Relaxed structures from a DFT study of gaseous Si(NMe2)3(OMe); name: tris(dimethylamino)(methoxy)silane

They can include metastable forms and fragments. An ion may have rearranged or come apart. Learned potentials proposed many of the starting structures.

The neutral form of Si(NMe2)3(OMe) (7 C, 21 H, 3 N, 1 O and 1 Si atoms, singlet), relaxed in ωB97X-D3(BJ):
33
pbc="F F F"
Si 0.005 -0.34 -0.028
C 2.363 1.128 0.002
N 1.118 0.775 0.652
C 1.033 1.237 2.023
H 2.365 0.77 -1.037
H 2.507 2.225 -0.015
H 3.24 0.688 0.517
H 1.862 0.843 2.643
H 0.085 0.916 2.479
H 1.078 2.342 2.079
C -2.681 -0.719 0.385
N -1.551 0.188 0.457
C -1.938 1.578 0.57
H -2.331 -1.757 0.299
H -3.329 -0.504 -0.488
H -3.31 -0.642 1.292
H -2.475 1.77 1.519
H -1.053 2.227 0.542
H -2.612 1.886 -0.254
C -0.202 0.612 -2.581
N 0.216 -0.473 -1.719
C 1.072 -1.445 -2.366
H -0.736 0.229 -3.471
H 0.653 1.218 -2.942
H -0.888 1.286 -2.047
H 1.332 -2.246 -1.661
H 0.559 -1.905 -3.232
H 2.011 -0.991 -2.743
C 0.326 -2.183 1.875
O 0.202 -1.894 0.498
H 1.227 -1.713 2.307
H 0.409 -3.274 2.001
H -0.554 -1.832 2.445

The cation of Si(NMe2)3(OMe) (7 C, 21 H, 3 N, 1 O and 1 Si atoms, charge +1, doublet), relaxed in ωB97X-D3(BJ):
33
pbc="F F F"
Si 0.095 -0.292 0.257
C 2.401 1.224 0.411
N 1.058 0.92 0.894
C 0.726 1.537 2.176
H 2.616 0.673 -0.515
H 2.508 2.303 0.205
H 3.163 0.942 1.157
H 1.432 1.229 2.965
H -0.286 1.245 2.498
H 0.757 2.637 2.098
C -2.674 -0.792 0.221
N -1.61 0.194 0.27
C -1.999 1.55 -0.062
H -2.294 -1.778 0.509
H -3.11 -0.833 -0.793
H -3.475 -0.49 0.916
H -2.801 1.874 0.622
H -1.143 2.228 0.031
H -2.399 1.596 -1.091
C 0.383 0.737 -2.316
N 0.257 -0.426 -1.452
C -0.072 -1.661 -2.15
H -0.556 0.92 -2.869
H 1.18 0.568 -3.059
H 0.633 1.631 -1.731
H -0.154 -2.493 -1.439
H -1.023 -1.559 -2.703
H 0.719 -1.896 -2.882
C 1.187 -2.382 1.593
O 0.076 -1.748 0.949
H 1.888 -1.635 1.998
H 1.716 -3.029 0.878
H 0.8 -2.996 2.418
